Relaxed point defects in SnCa2Se4Pb (Imm2)

Each is one defect in a periodic cell, named by the atoms that it adds and removes. Nearby atoms may have rearranged, and its site needn't be the most stable one. Unless it was free, the lattice is the bulk crystal's, which may come from another functional.

One Se vacancy (Ca16Pb8Se31Sn8, charge +2), loosely relaxed in r2SCAN+rVV10:
63
Lattice="12.0028 0 0 3.0007 3.0003 -12.0075 6.0014 12.0012 0" pbc="T T T"
Ca 6.004 3.01 -10.555
Se 9.004 2.993 -10.559
Ca 12.006 3.015 -10.556
Ca 12.005 8.99 -10.556
Se 3.007 3.019 -10.526
Se 6.003 6.01 -10.515
Se 12.005 6.005 -10.524
Ca 6.009 8.995 -10.53
Se 8.998 8.986 -10.473
Se 15.021 9.012 -10.515
Se 11.991 12 -10.549
Se 18.016 11.998 -10.54
Pb 9.008 5.993 -10.435
Pb 15.004 6.004 -10.432
Pb 9.003 12.003 -10.403
Pb 15.002 12.008 -10.416
Se 6.003 2.995 -7.622
Se 12.005 3.015 -7.625
Se 12.005 9.005 -7.626
Sn 9.003 3.002 -7.496
Sn 3.003 3.062 -7.5
Ca 6.007 5.975 -7.526
Ca 12.01 6 -7.527
Sn 9.044 8.946 -7.525
Se 6 9.002 -7.516
Sn 14.981 9.008 -7.52
Se 9.009 12.002 -7.531
Ca 12.018 12.008 -7.538
Ca 17.992 12.034 -7.541
Se 9.013 5.999 -7.397
Se 15.008 6.011 -7.398
Se 15.004 11.999 -7.404
Pb 6.003 2.99 -4.596
Pb 12.003 3.001 -4.596
Pb 6.006 9.016 -4.624
Pb 12.008 9.008 -4.597
Se 18.015 12.025 -4.585
Se 3.005 2.997 -4.457
Se 9.005 3.003 -4.456
Se 6.002 5.987 -4.54
Ca 9.005 6.002 -4.458
Se 12.008 6.015 -4.512
Ca 15.008 6.002 -4.457
Ca 9 12.005 -4.484
Se 11.991 11.995 -4.548
Ca 15.009 12.008 -4.465
Se 8.99 9.01 -4.401
Se 15.032 9.006 -4.401
Se 12.009 2.797 -1.506
Ca 3.001 3.001 -1.489
Ca 9.002 3.004 -1.49
Se 5.993 3.212 -1.507
Sn 6.018 5.969 -1.519
Se 8.995 6.01 -1.5
Sn 12.024 5.993 -1.508
Se 14.981 6.022 -1.487
Ca 9.143 8.994 -1.484
Se 12.006 9.001 -1.507
Ca 14.87 9.017 -1.48
Se 9.023 11.984 -1.511
Sn 11.993 12.009 -1.494
Se 15.008 11.999 -1.503
Sn 18.004 12.03 -1.482

One Se vacancy (Ca16Pb8Se31Sn8, charge -2), relaxed in r2SCAN+rVV10:
63
Lattice="12.0028 0 0 3.0007 3.0003 -12.0075 6.0014 12.0012 0" pbc="T T T"
Pb 9.03 12.02 -11.223
Ca 6.005 3.001 -10.566
Ca 12.016 2.995 -10.573
Pb 9.005 6.056 -10.552
Se 18.04 12.01 -10.567
Se 3.017 2.95 -10.53
Se 9.012 3.015 -10.504
Se 6.005 6 -10.533
Se 12.008 6 -10.524
Pb 15.011 5.964 -10.54
Ca 6.006 9.007 -10.533
Ca 11.999 9.002 -10.54
Se 14.999 8.989 -10.474
Se 9.005 9.053 -10.48
Se 11.981 12.001 -10.543
Pb 15.019 12.004 -10.49
Sn 3.017 2.936 -7.588
Se 5.977 3.003 -7.642
Se 11.98 3.001 -7.65
Se 6.005 9.007 -7.621
Se 12.01 9.006 -7.62
Sn 8.918 9.097 -7.573
Sn 9.021 3.037 -7.537
Ca 6.001 6.044 -7.51
Ca 12.002 6.011 -7.523
Sn 15.071 9.001 -7.475
Ca 11.972 11.992 -7.541
Ca 18.042 11.966 -7.528
Se 9 5.98 -7.43
Se 15.008 5.974 -7.432
Se 9.005 11.99 -7.43
Se 15.01 11.981 -7.431
Se 6.001 5.955 -4.587
Se 11.994 6.024 -4.574
Se 12.02 11.974 -4.585
Se 17.999 12.056 -4.606
Pb 12.018 2.946 -4.537
Pb 5.995 3.044 -4.53
Ca 8.974 6.025 -4.48
Ca 15.022 6.021 -4.486
Pb 11.975 8.996 -4.533
Ca 8.973 11.975 -4.494
Ca 15.035 11.986 -4.49
Se 3.011 3.003 -4.442
Se 9.013 3.004 -4.445
Se 15.057 9.008 -4.378
Se 8.845 8.993 -4.31
Pb 6.012 8.998 -3.062
Sn 5.972 6.197 -1.604
Sn 18.063 11.821 -1.608
Se 6.028 2.922 -1.52
Ca 3.013 3.01 -1.503
Ca 9.015 3.003 -1.503
Se 12 3.102 -1.522
Sn 11.983 5.947 -1.519
Se 9.022 6.004 -1.494
Se 15 6.015 -1.507
Se 12.009 9.012 -1.5
Ca 14.848 9.012 -1.479
Se 9.032 12.01 -1.51
Se 15.017 11.999 -1.517
Sn 12.039 12.063 -1.546
Ca 9.169 8.996 -1.445

One Se vacancy (Ca16Pb8Se31Sn8, charge +1, atomic moments summing to 0.4 μB), relaxed in r2SCAN+rVV10:
63
Lattice="12.0028 0 0 3.0007 3.0003 -12.0075 6.0014 12.0012 0" pbc="T T T"
Ca 6.004 3.008 -10.554
Ca 12.007 3.008 -10.556
Ca 12.002 8.998 -10.556
Pb 9.004 12.005 -10.573
Se 3.008 3.003 -10.534
Se 9.004 3.003 -10.545
Se 6.002 6.008 -10.51
Pb 9.004 6.005 -10.463
Se 12.003 6.004 -10.521
Pb 15.003 5.997 -10.464
Ca 6.006 8.996 -10.514
Se 8.997 9.004 -10.487
Se 15.016 9.004 -10.508
Se 11.996 12.004 -10.547
Se 18.007 11.997 -10.533
Pb 15.001 12.007 -10.446
Se 6.005 3.002 -7.62
Se 12.007 3.009 -7.623
Se 12.009 9.004 -7.627
Sn 3.003 3.025 -7.514
Sn 9.006 3.005 -7.499
Ca 6.007 5.996 -7.515
Ca 12.009 6.001 -7.526
Se 6.005 9.004 -7.509
Sn 9.022 8.983 -7.525
Sn 15.002 9.004 -7.512
Se 9.007 11.999 -7.529
Ca 12.006 12.006 -7.545
Ca 18.007 12.015 -7.533
Se 9.011 5.999 -7.398
Se 15.008 6.002 -7.399
Se 15.005 11.999 -7.403
Pb 6.004 3.001 -4.562
Pb 12.003 2.995 -4.562
Pb 12.01 9.008 -4.573
Se 11.996 12.005 -4.558
Se 18.014 12.013 -4.565
Se 3.005 2.998 -4.459
Se 9.004 3.001 -4.453
Se 6.001 6.002 -4.527
Ca 9.003 6.004 -4.459
Se 12.007 6.007 -4.525
Ca 15.007 6.004 -4.459
Pb 6.007 9.014 -4.456
Ca 9.003 12.005 -4.502
Ca 15.009 12.004 -4.464
Se 8.996 9.011 -4.419
Se 15.022 9.003 -4.413
Se 12.005 2.841 -1.507
Ca 3.001 3.003 -1.487
Ca 9.003 3.002 -1.489
Se 5.998 3.171 -1.503
Se 8.992 6.01 -1.501
Sn 12.031 5.963 -1.505
Se 14.979 6.015 -1.484
Sn 6.006 6.051 -1.514
Ca 9.105 9 -1.489
Se 12.005 9.004 -1.505
Ca 14.906 9.011 -1.481
Sn 18.013 11.94 -1.495
Se 9.029 11.992 -1.515
Sn 11.987 12.03 -1.497
Se 15.018 11.997 -1.502

One Se vacancy (Ca16Pb8Se31Sn8, charge -1, atomic moments summing to 0.5 μB), relaxed in r2SCAN+rVV10:
63
Lattice="12.0028 0 0 3.0007 3.0003 -12.0075 6.0014 12.0012 0" pbc="T T T"
Pb 9.004 12.036 -11.117
Ca 6.004 3.004 -10.558
Ca 12.006 2.998 -10.553
Se 11.976 12.004 -10.564
Se 18.03 12.01 -10.551
Se 3.009 2.964 -10.513
Se 9.007 3.017 -10.504
Se 6.002 6.002 -10.521
Pb 9.004 6.05 -10.519
Se 12.005 6.001 -10.517
Pb 15.007 5.98 -10.511
Ca 6.011 9.007 -10.515
Ca 11.999 9.004 -10.544
Se 15.005 8.993 -10.48
Se 9.004 9.056 -10.501
Pb 15.008 12.007 -10.497
Se 5.984 3.009 -7.625
Se 11.987 2.993 -7.621
Se 6.017 9.005 -7.585
Se 12.022 9.007 -7.617
Sn 8.942 9.068 -7.557
Ca 11.975 12 -7.554
Sn 3.012 2.955 -7.545
Sn 9.016 3.02 -7.525
Ca 6.005 6.04 -7.513
Ca 12.005 6.006 -7.524
Sn 15.052 9.003 -7.503
Ca 18.036 11.965 -7.522
Se 9.002 5.99 -7.413
Se 15.012 5.991 -7.411
Se 9.001 11.997 -7.448
Se 15.011 11.992 -7.421
Se 12.004 6 -4.559
Se 12.012 12.011 -4.578
Pb 6.001 3.02 -4.514
Pb 12.01 2.952 -4.507
Se 6.001 6.023 -4.537
Ca 9.001 6.01 -4.472
Ca 15.007 6.003 -4.469
Pb 11.994 9.002 -4.53
Ca 8.996 11.992 -4.502
Ca 15.018 11.996 -4.476
Se 18.005 11.973 -4.539
Se 3.008 2.999 -4.447
Se 9.008 3 -4.439
Se 8.96 8.998 -4.402
Se 15.049 9 -4.396
Pb 6.003 8.971 -3.773
Ca 3.005 3.005 -1.493
Se 6.013 2.986 -1.506
Ca 9.008 3.006 -1.488
Se 11.998 3.034 -1.504
Sn 12.01 5.932 -1.504
Se 9.011 6.011 -1.501
Se 15.001 6.014 -1.495
Sn 5.987 6.228 -1.544
Ca 9.126 8.996 -1.49
Se 12.004 9.012 -1.503
Ca 14.884 9.014 -1.478
Sn 18.024 11.776 -1.501
Se 9.023 11.997 -1.511
Se 15.016 12 -1.504
Sn 12.005 12.076 -1.51

One Se vacancy (Ca16Pb8Se31Sn8, charge -3, atomic moments summing to 0.5 μB), relaxed in r2SCAN+rVV10:
63
Lattice="12.0028 0 0 3.0007 3.0003 -12.0075 6.0014 12.0012 0" pbc="T T T"
Pb 9.044 11.999 -11.096
Ca 6.005 2.997 -10.577
Ca 12.014 2.986 -10.582
Ca 12 9.016 -10.574
Se 12.014 12.007 -10.56
Se 18.016 12.014 -10.579
Se 3.015 2.984 -10.506
Se 9.011 3.012 -10.511
Se 6.005 6 -10.532
Se 12.007 5.999 -10.539
Pb 15.011 5.985 -10.542
Pb 9.003 6.064 -10.547
Ca 6.007 9.02 -10.541
Se 9.007 9.027 -10.502
Se 14.999 8.992 -10.542
Pb 15.026 11.991 -10.539
Se 5.981 3.007 -7.654
Se 11.979 2.994 -7.658
Se 12.012 9.007 -7.653
Sn 3.016 2.922 -7.593
Se 6.008 9.009 -7.629
Ca 11.977 11.996 -7.563
Sn 9.02 3.02 -7.542
Ca 12.002 6.01 -7.54
Ca 5.998 6.056 -7.503
Sn 8.917 9.083 -7.468
Ca 18.042 11.956 -7.534
Se 9 5.996 -7.442
Se 15.003 5.989 -7.441
Sn 15.061 8.999 -7.402
Se 9.009 12.007 -7.41
Se 15.011 12.006 -7.44
Se 6.001 5.982 -4.598
Se 11.99 6.008 -4.612
Pb 11.973 8.99 -4.594
Se 12.027 11.991 -4.596
Se 18.007 12.028 -4.6
Pb 12.021 2.926 -4.541
Se 9.015 3 -4.454
Pb 5.997 3.084 -4.541
Ca 8.965 6.043 -4.497
Ca 15.035 6.037 -4.497
Se 8.949 8.994 -4.457
Se 15.009 9.003 -4.505
Ca 8.973 11.96 -4.496
Ca 15.048 11.964 -4.502
Se 3.013 3.005 -4.431
Pb 5.982 8.993 -2.407
Sn 18.062 11.864 -1.588
Sn 12.041 12.036 -1.577
Se 6.027 2.912 -1.525
Ca 3.008 3.013 -1.503
Ca 9.014 3.003 -1.517
Se 11.996 3.094 -1.528
Se 9.033 5.992 -1.516
Sn 11.981 5.96 -1.523
Se 14.983 5.997 -1.511
Sn 5.979 6.124 -1.528
Ca 9.122 9 -1.52
Se 11.999 9.004 -1.535
Ca 14.875 9.009 -1.537
Se 9.023 12.028 -1.518
Se 14.982 12.014 -1.526

One Ca vacancy (Ca15Pb8Se32Sn8, charge -2), relaxed in r2SCAN+rVV10:
63
Lattice="12.0028 0 0 3.0007 3.0003 -12.0075 6.0014 12.0012 0" pbc="T T T"
Se 3.003 3 -10.505
Ca 5.998 2.97 -10.54
Se 9.004 2.998 -10.505
Ca 12.007 3.023 -10.539
Se 6.009 5.875 -10.508
Pb 8.937 6.043 -10.486
Se 12.01 5.999 -10.515
Pb 15.068 6.054 -10.49
Se 9.055 8.99 -10.505
Ca 12.005 8.998 -10.547
Se 14.958 9.005 -10.505
Pb 8.936 11.945 -10.498
Se 11.996 11.996 -10.509
Pb 15.068 11.958 -10.491
Se 17.995 12.122 -10.505
Se 6 2.981 -7.595
Se 12 3.015 -7.594
Ca 5.999 6.031 -7.583
Se 5.99 9.002 -7.589
Sn 8.954 9.004 -7.611
Se 11.989 9.003 -7.597
Sn 15.061 9.008 -7.583
Ca 18.007 11.971 -7.582
Sn 3.001 2.992 -7.528
Sn 9.003 3.005 -7.535
Ca 12.002 6.015 -7.538
Ca 11.999 11.985 -7.534
Se 8.999 5.999 -7.405
Se 15.006 6 -7.417
Se 9.002 12.001 -7.387
Se 15.007 12.007 -7.4
Se 6.002 5.992 -4.592
Se 11.996 6 -4.584
Pb 5.999 8.989 -4.634
Pb 12.008 8.984 -4.553
Se 12.003 11.999 -4.558
Se 18.002 12.008 -4.573
Pb 5.993 3.009 -4.531
Pb 12.007 3.011 -4.528
Ca 8.998 6.011 -4.451
Ca 15.005 6.009 -4.461
Ca 8.997 11.987 -4.454
Ca 15.008 11.99 -4.459
Se 3.001 2.984 -4.425
Se 9.003 2.998 -4.434
Se 9.006 8.998 -4.42
Se 15.004 9.013 -4.419
Se 5.995 2.994 -1.499
Ca 9.002 3.02 -1.473
Se 12.002 2.994 -1.502
Se 9.012 5.998 -1.502
Se 15.01 5.995 -1.543
Se 5.996 8.999 -1.473
Ca 8.996 8.98 -1.473
Se 12.004 9.001 -1.495
Se 9.002 11.989 -1.501
Sn 12.004 11.993 -1.471
Se 15.001 12.014 -1.503
Sn 18.006 11.983 -1.476
Ca 2.996 3.047 -1.419
Sn 5.922 6.009 -1.415
Sn 12.076 6 -1.394
Ca 15.009 8.946 -1.421

One Pb vacancy (Ca16Pb7Se32Sn8, charge -2), relaxed in r2SCAN+rVV10:
63
Lattice="12.0028 0 0 3.0007 3.0003 -12.0075 6.0014 12.0012 0" pbc="T T T"
Ca 12.026 3.064 -10.555
Se 8.989 2.993 -10.518
Se 2.998 3.063 -10.517
Ca 5.971 3.063 -10.542
Se 5.955 5.997 -10.517
Pb 9.001 6.001 -10.48
Se 12.044 6.005 -10.526
Ca 5.978 8.934 -10.543
Ca 12.034 8.936 -10.548
Se 15.011 8.938 -10.516
Se 9.017 9.011 -10.515
Pb 15.008 11.899 -10.476
Se 12 12.001 -10.518
Se 18.001 11.998 -10.519
Pb 8.992 12.107 -10.481
Se 6.015 2.995 -7.614
Se 12.012 2.996 -7.641
Sn 2.971 3.108 -7.594
Ca 5.96 5.996 -7.598
Ca 12.046 5.989 -7.6
Sn 15.011 8.906 -7.613
Se 5.993 9.006 -7.614
Sn 9.014 9.009 -7.559
Se 11.991 9.004 -7.617
Sn 9 3.006 -7.53
Ca 12.002 12.003 -7.538
Ca 18.003 12.012 -7.535
Se 9.004 5.994 -7.407
Se 15.005 5.997 -7.408
Se 9.003 11.996 -7.412
Se 15.003 11.989 -7.413
Se 6.007 6.003 -4.574
Se 11.994 6.005 -4.581
Se 11.998 12 -4.572
Se 17.999 11.998 -4.575
Pb 5.988 3.003 -4.519
Ca 9.006 5.995 -4.48
Ca 14.997 5.994 -4.49
Pb 5.995 9.008 -4.522
Pb 12.008 8.983 -4.523
Ca 8.993 12.011 -4.474
Ca 15.004 11.997 -4.477
Se 3 2.995 -4.406
Se 8.995 2.994 -4.422
Pb 12.003 3.002 -4.435
Se 9.003 9.003 -4.432
Se 15.005 9.002 -4.423
Se 5.997 2.999 -1.508
Se 11.995 3 -1.483
Sn 6.009 6.004 -1.47
Se 8.997 6.007 -1.503
Se 15.002 6.007 -1.495
Se 5.996 9.003 -1.501
Ca 8.998 9.003 -1.476
Se 11.997 8.993 -1.5
Ca 14.999 8.999 -1.479
Se 8.994 11.999 -1.498
Se 14.993 11.998 -1.506
Ca 2.964 3.005 -1.419
Ca 9.028 3.001 -1.425
Sn 12.011 5.926 -1.412
Sn 11.999 12 -1.446
Sn 18.005 12.084 -1.39

One Sn vacancy (Ca16Pb8Se32Sn7, charge -2), relaxed in r2SCAN+rVV10:
63
Lattice="12.0028 0 0 3.0007 3.0003 -12.0075 6.0014 12.0012 0" pbc="T T T"
Ca 6.002 2.998 -10.555
Ca 12.004 2.997 -10.561
Ca 6.031 8.996 -10.602
Ca 11.977 8.995 -10.594
Pb 9.001 11.956 -10.559
Se 3.003 2.989 -10.494
Se 9.004 3.007 -10.496
Se 5.997 5.991 -10.528
Pb 8.999 6.043 -10.547
Se 12 5.99 -10.511
Pb 14.996 6.003 -10.52
Se 15.007 8.999 -10.488
Se 12.005 12.005 -10.5
Pb 15.009 11.998 -10.531
Se 18.004 12.005 -10.51
Se 9.005 8.998 -10.433
Se 6 2.992 -7.626
Se 12.002 2.997 -7.623
Se 5.996 9.009 -7.644
Sn 9.003 8.997 -7.613
Se 12.011 9.003 -7.631
Sn 3.003 2.995 -7.524
Sn 8.999 3.02 -7.522
Ca 6.004 6.005 -7.53
Ca 12.002 6.004 -7.518
Sn 15.011 8.999 -7.53
Ca 12.004 11.997 -7.519
Ca 18.006 11.993 -7.521
Se 9.013 5.985 -7.406
Se 14.995 6.002 -7.406
Se 9.004 12.011 -7.408
Se 15.007 11.996 -7.404
Se 6.002 6 -4.632
Se 12.001 5.999 -4.571
Se 12.001 12.015 -4.562
Se 18.003 11.988 -4.562
Pb 11.996 2.999 -4.494
Pb 6.001 3.072 -4.478
Pb 6.023 8.927 -4.49
Pb 11.994 8.995 -4.509
Ca 9.001 11.982 -4.457
Ca 15.004 11.995 -4.458
Se 2.999 2.988 -4.443
Se 9.004 2.993 -4.444
Ca 8.954 6.013 -4.408
Ca 15.051 6.003 -4.413
Se 9.008 9.006 -4.372
Se 15.006 9.004 -4.443
Se 5.998 2.935 -1.503
Se 11.982 3.026 -1.503
Ca 3.017 3.058 -1.494
Ca 8.975 3.052 -1.489
Se 9.006 5.989 -1.485
Sn 12.004 5.999 -1.503
Se 15.008 6.005 -1.496
Ca 8.983 8.942 -1.466
Ca 15.029 8.947 -1.492
Se 12.023 8.97 -1.497
Se 5.997 9.066 -1.5
Sn 18.019 11.909 -1.506
Se 9.006 12.006 -1.493
Se 15.007 12.001 -1.499
Sn 11.989 12.086 -1.507

One interstitial Se atom (Ca16Pb8Se33Sn8, charge -2), loosely relaxed in r2SCAN+rVV10:
65
Lattice="12.0028 0 0 3.0007 3.0003 -12.0075 6.0014 12.0012 0" pbc="T T T"
Se 15.051 8.948 -10.675
Se 2.993 2.917 -10.601
Ca 5.982 2.982 -10.564
Ca 11.982 3.028 -10.555
Pb 14.943 5.929 -10.604
Se 5.974 5.994 -10.599
Se 11.951 6.019 -10.581
Ca 6.075 9.029 -10.614
Se 8.973 2.967 -10.515
Pb 8.989 5.995 -10.477
Ca 12.063 8.998 -10.506
Se 12.008 11.998 -10.476
Pb 15.007 11.976 -10.462
Se 17.999 12.062 -10.491
Se 9.094 8.953 -10.364
Pb 9.009 11.938 -10.433
Se 14.692 5.6 -7.824
Se 6.297 9.256 -7.85
Se 11.861 3.002 -7.669
Ca 6.072 5.975 -7.71
Sn 15.211 9.102 -7.671
Sn 2.93 2.957 -7.636
Se 5.9 3.015 -7.638
Ca 11.901 6.012 -7.602
Se 12.188 9.012 -7.59
Sn 8.981 2.996 -7.508
Sn 9.062 9.045 -7.483
Ca 12.04 11.994 -7.494
Ca 18.047 12.064 -7.524
Se 8.959 5.959 -7.376
Se 9.085 11.904 -7.351
Se 15.019 12.085 -7.345
Se 16.415 7.356 -6.089
Se 12.002 6.053 -4.677
Pb 12.008 3.021 -4.594
Se 18.008 12.055 -4.582
Se 3.013 3.007 -4.454
Pb 6.001 3.032 -4.533
Pb 12.012 9.044 -4.529
Se 11.983 12.04 -4.535
Se 9.025 3.042 -4.442
Ca 9.079 6.038 -4.416
Ca 14.883 5.97 -4.369
Pb 5.909 8.979 -4.449
Ca 8.994 11.983 -4.447
Ca 14.993 12.09 -4.412
Se 8.976 9.011 -4.348
Se 6.24 5.877 -4.114
Se 14.833 9.3 -4.105
Se 11.993 2.956 -1.635
Se 5.985 2.922 -1.483
Ca 2.99 2.999 -1.524
Ca 8.989 3.032 -1.509
Sn 12.027 5.996 -1.51
Se 15.043 6.006 -1.487
Se 8.992 12.004 -1.492
Sn 12.017 11.985 -1.504
Sn 18.003 11.977 -1.548
Sn 6.116 5.956 -1.428
Se 9.066 6.011 -1.43
Se 5.993 8.943 -1.387
Ca 8.983 8.999 -1.443
Se 11.96 8.955 -1.433
Ca 14.979 9.043 -1.37
Se 15.002 12.084 -1.446

One interstitial Se atom (Ca16Pb8Se33Sn8, charge -1, atomic moments summing to 0.6 μB), relaxed in r2SCAN+rVV10:
65
Lattice="12.0028 0 0 3.0007 3.0003 -12.0075 6.0014 12.0012 0" pbc="T T T"
Se 3.005 2.949 -10.585
Ca 5.989 2.992 -10.57
Se 5.994 6.004 -10.576
Se 11.977 6.032 -10.567
Pb 14.983 5.976 -10.614
Se 8.988 2.999 -10.514
Ca 12 3.035 -10.546
Pb 9.023 6.019 -10.505
Ca 6.07 9.033 -10.532
Ca 12.059 9.013 -10.505
Se 15.057 8.988 -10.534
Pb 9.014 11.973 -10.505
Se 12.017 12.01 -10.49
Pb 15.014 12.017 -10.478
Se 18.015 12.05 -10.494
Se 9.08 8.981 -10.386
Se 14.603 5.549 -7.82
Se 11.856 3.011 -7.652
Ca 6.232 5.932 -7.713
Se 6.298 9.192 -7.718
Sn 2.998 2.883 -7.593
Se 5.882 3.015 -7.631
Ca 11.867 6.038 -7.559
Se 12.21 9.021 -7.579
Sn 15.082 9.186 -7.554
Sn 9.028 3.007 -7.512
Sn 9.054 9.06 -7.492
Ca 12.033 12.015 -7.504
Ca 18.049 12.057 -7.526
Se 9.021 5.994 -7.355
Se 9.075 11.913 -7.393
Se 15.007 12.135 -7.365
Se 16.223 7.035 -6.304
Pb 11.999 3.001 -4.584
Se 11.994 6.035 -4.592
Pb 5.902 8.913 -4.613
Se 17.997 11.991 -4.581
Se 3.011 2.995 -4.451
Pb 6.006 3.025 -4.526
Pb 11.988 9.046 -4.509
Ca 8.986 11.977 -4.46
Se 11.978 12.033 -4.542
Se 9.021 3.033 -4.442
Ca 9.065 6.031 -4.4
Se 8.942 9.008 -4.372
Ca 14.989 12.075 -4.414
Ca 14.864 5.941 -4.255
Se 6.198 5.913 -4.185
Se 14.87 9.221 -4.228
Se 12.007 2.992 -1.616
Sn 18.012 11.976 -1.554
Ca 3.006 2.997 -1.501
Se 6 2.967 -1.485
Ca 9.003 3.031 -1.504
Sn 6.107 5.997 -1.453
Sn 12.02 6.014 -1.458
Se 5.995 8.989 -1.492
Ca 8.988 9.013 -1.462
Se 11.981 8.985 -1.455
Se 8.997 12.01 -1.501
Sn 12.018 12.005 -1.497
Se 15.001 12.067 -1.456
Se 9.064 6.019 -1.428
Se 15.046 6.016 -1.412
Ca 14.994 9.051 -1.413

One interstitial Ca atom (Ca17Pb8Se32Sn8, charge +2), relaxed in r2SCAN+rVV10:
65
Lattice="12.0028 0 0 3.0007 3.0003 -12.0075 6.0014 12.0012 0" pbc="T T T"
Se 3.006 2.954 -10.557
Ca 6.006 3.002 -10.559
Ca 11.997 3.044 -10.561
Pb 15.01 5.892 -10.628
Se 5.993 5.995 -10.553
Se 14.966 8.938 -10.627
Ca 6.024 8.986 -10.631
Ca 11.969 9.004 -10.636
Se 9 2.974 -10.508
Pb 9 5.971 -10.51
Se 12.001 6.024 -10.544
Se 9.01 8.977 -10.526
Se 12.039 11.999 -10.487
Pb 15.025 12.001 -10.483
Se 18.038 12.019 -10.52
Pb 9.066 11.953 -10.409
Sn 14.674 8.677 -7.998
Se 6.271 8.994 -7.774
Se 12.062 8.983 -7.699
Ca 18.232 12.254 -7.678
Se 6.008 3.027 -7.617
Se 12.014 3.093 -7.642
Ca 6.021 6.023 -7.583
Ca 11.973 6.011 -7.582
Sn 3.057 2.983 -7.516
Sn 9.018 3.057 -7.505
Se 14.973 6.02 -7.495
Sn 9.004 8.955 -7.545
Ca 12.066 12.04 -7.524
Se 8.998 6.092 -7.428
Se 9.101 12.083 -7.401
Se 15.039 12.18 -7.382
Ca 16.425 10.102 -6.142
Se 17.952 11.987 -4.657
Pb 11.982 2.989 -4.59
Se 5.995 5.993 -4.582
Se 12.002 6.017 -4.585
Se 11.942 12.013 -4.563
Se 2.975 3.021 -4.492
Pb 5.968 2.995 -4.538
Se 8.98 3.086 -4.452
Ca 9.003 6.025 -4.492
Ca 14.999 6.026 -4.489
Pb 12.042 9.025 -4.498
Ca 8.971 12.028 -4.457
Se 9.011 9.015 -4.405
Ca 14.82 12.228 -4.291
Pb 6.26 8.798 -4.15
Se 14.905 9 -4.217
Sn 11.992 5.966 -1.672
Se 11.993 3.01 -1.577
Se 8.999 6.024 -1.551
Ca 2.993 3.004 -1.511
Se 5.987 3.007 -1.514
Ca 8.993 3.047 -1.486
Sn 5.99 5.895 -1.471
Se 15.002 5.995 -1.54
Se 12.006 9.022 -1.496
Se 8.981 12.006 -1.507
Sn 18.01 11.991 -1.462
Se 6.038 9.002 -1.405
Ca 9.051 9.015 -1.43
Ca 14.998 9.019 -1.397
Sn 11.979 11.977 -1.446
Se 14.99 12.04 -1.446

One interstitial Ca atom (Ca17Pb8Se32Sn8, charge +1, atomic moments summing to 0.5 μB), relaxed in r2SCAN+rVV10:
65
Lattice="12.0028 0 0 3.0007 3.0003 -12.0075 6.0014 12.0012 0" pbc="T T T"
Se 15.042 9.108 -10.85
Ca 12.002 3.055 -10.553
Se 11.976 6.024 -10.56
Ca 6.042 9.015 -10.625
Ca 12.021 9.008 -10.612
Se 3.01 3.025 -10.54
Ca 6.006 3.025 -10.54
Se 9.004 3.025 -10.511
Se 5.978 6.014 -10.539
Pb 8.981 6.01 -10.49
Pb 14.969 6.014 -10.547
Se 9.045 9.019 -10.516
Se 12.04 12.014 -10.487
Pb 15.031 12.044 -10.488
Se 18.044 12.042 -10.505
Pb 9.064 12.001 -10.397
Sn 14.598 8.429 -8.211
Se 6.292 8.973 -7.774
Se 12.012 9.01 -7.662
Ca 18.223 12.219 -7.651
Se 6.043 3.007 -7.609
Se 12.042 3.079 -7.637
Ca 6.036 6.004 -7.556
Ca 12.024 6.02 -7.605
Sn 3.057 2.961 -7.487
Sn 9.024 3.071 -7.509
Sn 9.043 8.983 -7.539
Ca 12.072 12.025 -7.519
Se 15.057 5.766 -7.356
Se 9.013 6.067 -7.43
Se 9.098 11.963 -7.385
Se 15.027 12.183 -7.393
Ca 16.283 9.974 -6.275
Se 12.007 6.014 -4.669
Se 17.9 11.939 -4.695
Pb 11.974 2.99 -4.576
Se 6.008 6.002 -4.557
Se 2.962 2.977 -4.453
Pb 5.96 3.002 -4.535
Ca 9.016 6.025 -4.496
Ca 15 5.993 -4.455
Pb 12.038 9.01 -4.531
Se 11.945 12.015 -4.55
Se 8.971 3.078 -4.436
Se 9 9.016 -4.385
Ca 8.953 12.008 -4.444
Ca 14.847 12.205 -4.309
Pb 6.227 8.843 -4.178
Se 14.897 8.989 -4.187
Sn 12.011 6.004 -1.679
Ca 2.985 3.01 -1.496
Se 5.983 3.032 -1.51
Se 11.988 3.03 -1.546
Ca 8.989 3.054 -1.485
Sn 6.006 5.923 -1.467
Se 9.006 6.032 -1.542
Se 15.024 5.998 -1.527
Se 11.996 9.063 -1.513
Se 8.978 12.011 -1.488
Sn 11.976 11.993 -1.46
Se 6.028 9.024 -1.41
Ca 9.043 9.02 -1.425
Ca 14.988 9.024 -1.379
Se 14.988 12.049 -1.447
Sn 17.998 12.028 -1.433
